Relaxed structures from a DFT study of the aqueous cleavage of the Si-N bond of Si(NH2)3-NH2 (a cluster model of silicon nitride) by HF with acetic acid; 3 further explicit waters, its parts already together

They can include metastable forms and fragments. Learned potentials proposed many of the starting structures.

The reactants' complex (2 C, 1 F, 19 H, 4 N, 5 O and 1 Si atoms, singlet), relaxed in B3LYP-D4 in a continuum of water:
32
pbc="F F F"
N 3.043 -0.838 -0.218
Si 1.623 -1.103 0.665
N 0.797 0.108 1.57
N 1.829 -2.412 1.708
N 0.409 -1.397 -0.683
F 2.109 0.287 -2.8
C -0.85 3.386 -1.007
C -0.192 2.122 -1.507
O -0.807 1.027 -1.398
O 0.981 2.217 -2.002
O -1.93 -0.676 2.076
O -3.077 0.837 0.065
O -1.726 -2.894 0.503
H 3.931 -0.677 0.251
H 2.998 -0.385 -1.133
H 1.202 0.345 2.477
H 0.549 0.973 1.088
H 2.435 -3.196 1.483
H 1.178 -2.625 2.459
H -0.39 -1.981 -0.346
H 0.822 -1.886 -1.485
H 1.568 1.125 -2.436
H -0.292 4.282 -1.306
H -1.885 3.442 -1.376
H -0.897 3.339 0.093
H -0.005 -0.505 -1.049
H -2.395 -0.094 1.429
H -0.98 -0.418 1.98
H -2.267 0.967 -0.495
H -3.357 1.731 0.314
H -2.523 -2.96 -0.045
H -1.902 -2.141 1.125

The products' complex (2 C, 1 F, 19 H, 4 N, 5 O and 1 Si atoms, singlet), relaxed in B3LYP-D4 in a continuum of water:
32
pbc="F F F"
N 2.778 -1.949 0.11
Si 1.299 -0.859 -0.582
N -0.12 0.325 -1.105
N 2.369 -0.132 -1.721
N -2.216 -2.185 -1.23
F 1.228 -0.185 0.92
C -2.934 0.478 2.989
C -2.139 0.936 1.776
O -2.287 0.291 0.697
O -1.349 1.918 1.917
O 0.429 -2.231 -0.786
O 0.228 3.027 0.072
O 2.938 2.461 -0.396
H 2.477 -2.495 0.923
H 3.585 -1.394 0.413
H -0.947 0.267 -0.466
H -0.459 0.154 -2.057
H 1.993 0.343 -2.539
H 3.262 -0.562 -1.954
H -2.515 -1.896 -2.165
H -2.61 -1.512 -0.567
H 3.122 -2.625 -0.58
H -3.02 1.272 3.743
H -2.405 -0.376 3.445
H -3.934 0.129 2.692
H 2.011 2.708 -0.187
H -2.658 -3.088 -1.046
H -0.569 -2.2 -0.994
H -0.39 2.611 0.742
H -0.178 3.869 -0.178
H 0.162 1.314 -1.053
H 2.848 1.586 -0.833

An intermediate (2 C, 1 F, 19 H, 4 N, 5 O and 1 Si atoms, singlet), relaxed in B3LYP-D4 in a continuum of water:
32
pbc="F F F"
N 1.444 -0.628 -0.05
Si 0.584 -1.328 -1.548
N -0.85 -0.015 -1.193
N 0.895 -0.554 -3.036
N -0.514 -2.602 -1.137
F 1.889 -2.403 -1.742
C -1.927 1.003 3.507
C -0.993 1.156 2.319
O -0.79 2.308 1.843
O -0.462 0.099 1.857
O -0.91 -2.607 1.769
O 0.254 2.635 -0.58
O 2.838 1.808 -0.783
H 0.795 -0.27 0.689
H 2.053 0.172 -0.321
H -1.274 -0.15 -0.268
H -1.606 -0.078 -1.882
H 0.347 0.205 -3.428
H 1.61 -0.891 -3.673
H -0.235 -3.551 -1.382
H -1.513 -2.485 -1.299
H 2.053 -1.326 0.386
H -2.775 0.362 3.217
H -2.305 1.971 3.859
H -1.399 0.491 4.327
H 1.939 2.221 -0.754
H -0.746 -2.679 0.801
H -0.817 -1.641 1.938
H -0.102 2.519 0.351
H -0.036 3.513 -0.868
H -0.514 0.964 -1.199
H 3.07 1.78 -1.723

An intermediate (2 C, 1 F, 19 H, 4 N, 5 O and 1 Si atoms, singlet), relaxed in B3LYP-D4 in a continuum of water:
32
pbc="F F F"
N 1.059 -2.516 -1.975
Si 0.124 -1.763 -0.402
N 0.714 0.002 -1.046
N 1.573 -1.818 0.652
N -0.945 -0.91 0.983
F -1.234 -1.507 -1.454
C -0.874 4.249 0.809
C -0.27 2.867 0.991
O 0.771 2.729 1.684
O -0.861 1.896 0.414
O -0.438 -3.324 0.055
O -2.599 1.004 -1.536
O 1.797 0.283 2.524
H 1.91 -2.02 -2.261
H 1.341 -3.478 -1.768
H 0.483 0.152 -2.032
H 1.722 0.152 -0.951
H 1.691 -0.435 1.842
H 2.471 -1.707 0.18
H -1.932 -1.167 0.893
H -0.909 0.126 0.976
H 0.453 -2.559 -2.8
H -0.319 5.014 1.367
H -1.924 4.238 1.141
H -0.875 4.505 -0.262
H 1.389 1.093 2.138
H 1.638 -2.677 1.198
H -1.31 -3.547 -0.297
H -2.045 1.451 -0.856
H -2.214 0.11 -1.592
H 0.254 0.774 -0.528
H -0.642 -1.216 1.91

An intermediate (2 C, 1 F, 19 H, 4 N, 5 O and 1 Si atoms, singlet), relaxed in B3LYP-D4 in a continuum of water:
32
pbc="F F F"
N 1.783 0.406 1.161
Si 0.146 0.294 2.256
N -0.202 1.944 1.848
N 1.052 -0.372 3.539
N -0.511 -0.928 1.008
F -1.327 0.117 3.094
C 1.276 -0.62 -3.639
C 1.126 -0.423 -2.143
O 1.282 0.742 -1.667
O 0.81 -1.426 -1.433
O -2.812 -0.064 -0.579
O -1.079 1.999 -0.867
O -1.811 -2.304 -1.98
H 2.426 1.123 1.512
H 1.597 0.626 0.159
H 0.565 2.591 1.676
H -0.852 2.04 0.098
H 0.625 -0.584 4.435
H 2.064 -0.448 3.561
H 0.061 -1.094 0.145
H -0.64 -1.843 1.454
H 2.313 -0.472 1.162
H 1.607 -1.64 -3.878
H 1.966 0.118 -4.072
H 0.285 -0.47 -4.101
H -0.86 -2.099 -1.856
H -1.448 -0.649 0.665
H -3.713 0.244 -0.401
H -0.275 1.585 -1.254
H -2.27 0.749 -0.762
H -0.922 2.407 2.4
H -2.262 -1.552 -1.542

An intermediate (2 C, 1 F, 19 H, 4 N, 5 O and 1 Si atoms, singlet), relaxed in B3LYP-D4 in a continuum of water:
32
pbc="F F F"
N 0.63 2.223 -1.067
Si 0.089 0.817 -0.175
N -1.63 0.588 0.209
N 1.201 -0.478 0.207
N -0.234 -0.12 -1.921
F 0.355 1.575 1.337
C -1.831 -0.316 3.435
C -2.331 -1.574 2.773
O -2.698 -2.562 3.404
O -2.36 -1.59 1.451
O -0.044 -3.017 0.424
O 2.427 -0.482 -3.159
O 3.276 1.775 -1.836
H 0.628 3.099 -0.545
H 0.248 2.394 -1.996
H -2.02 -0.7 0.986
H -1.98 1.311 0.84
H 1.779 -0.323 1.032
H 1.796 -0.824 -0.545
H -0.628 -1.054 -1.775
H 0.643 -0.252 -2.457
H -2.266 0.556 -0.59
H -1.835 -0.432 4.525
H -0.813 -0.092 3.082
H -2.469 0.533 3.147
H 2.524 -0.334 -4.112
H 0.393 -2.126 0.39
H -0.937 -2.805 0.748
H -0.885 0.376 -2.536
H 2.822 0.319 -2.733
H 2.356 1.97 -1.493
H 3.794 1.547 -1.049

An intermediate (2 C, 1 F, 19 H, 4 N, 5 O and 1 Si atoms, singlet), relaxed in B3LYP-D4 in a continuum of water:
32
pbc="F F F"
N -0.727 1.095 0.377
Si -1.315 -0.615 0.261
N -2.707 -0.29 -0.857
N -2.362 -0.345 1.919
N 0.171 -1.205 1.415
F -1.795 -2.264 0.308
C 4.13 1.104 -0.871
C 2.892 0.283 -0.569
O 2.027 0.168 -1.498
O 2.751 -0.213 0.581
O -1.743 -0.95 -3.269
O 1.293 1.781 2.137
O -0.132 -1.03 -1.119
H -1.482 1.754 0.578
H -0.305 1.424 -0.492
H -3.243 0.136 1.719
H -3.516 -0.895 -0.712
H -1.882 0.216 2.631
H -2.614 -1.235 2.361
H 1.095 -0.885 1.062
H 0.114 -0.856 2.375
H -3.041 0.674 -0.847
H 4.394 1.053 -1.936
H 4.978 0.785 -0.25
H 3.907 2.157 -0.627
H 0.524 1.544 1.532
H -1.596 -0.158 -3.808
H -2.249 -0.628 -2.441
H 0.208 -2.225 1.477
H 1.999 1.197 1.804
H 0.79 -0.523 -1.228
H -0.565 -1.054 -2.015

An intermediate (2 C, 1 F, 19 H, 4 N, 5 O and 1 Si atoms, singlet), relaxed in B3LYP-D4 in a continuum of water:
32
pbc="F F F"
N -0.377 1.007 0.52
Si -1.14 -0.542 -0.021
N -2.148 -0.662 1.496
N -2.604 0.388 -1.001
N 0.311 -1.648 0.743
F -1.85 -2.019 -0.606
C 4.387 0.81 -1.468
C 3.076 0.139 -1.169
O 2.082 0.545 -1.926
O 2.941 -0.709 -0.283
O -4.27 1.019 1.521
O 1.885 0.904 2.088
O -0.188 -0.472 -1.536
H -1.005 1.587 1.078
H -0.047 1.597 -0.244
H -2.237 1.127 -1.606
H -2.49 -1.607 1.674
H -3.288 0.817 -0.366
H -3.123 -0.256 -1.603
H 0.167 -2.64 0.54
H 1.23 -1.383 0.358
H -1.636 -0.383 2.335
H 4.623 0.709 -2.538
H 5.191 0.38 -0.859
H 4.294 1.887 -1.253
H 1.045 0.93 1.526
H -3.501 0.35 1.556
H -5.074 0.479 1.53
H 0.376 -1.561 1.76
H 2.498 0.383 1.545
H 1.17 0.081 -1.707
H -0.298 -1.261 -2.084
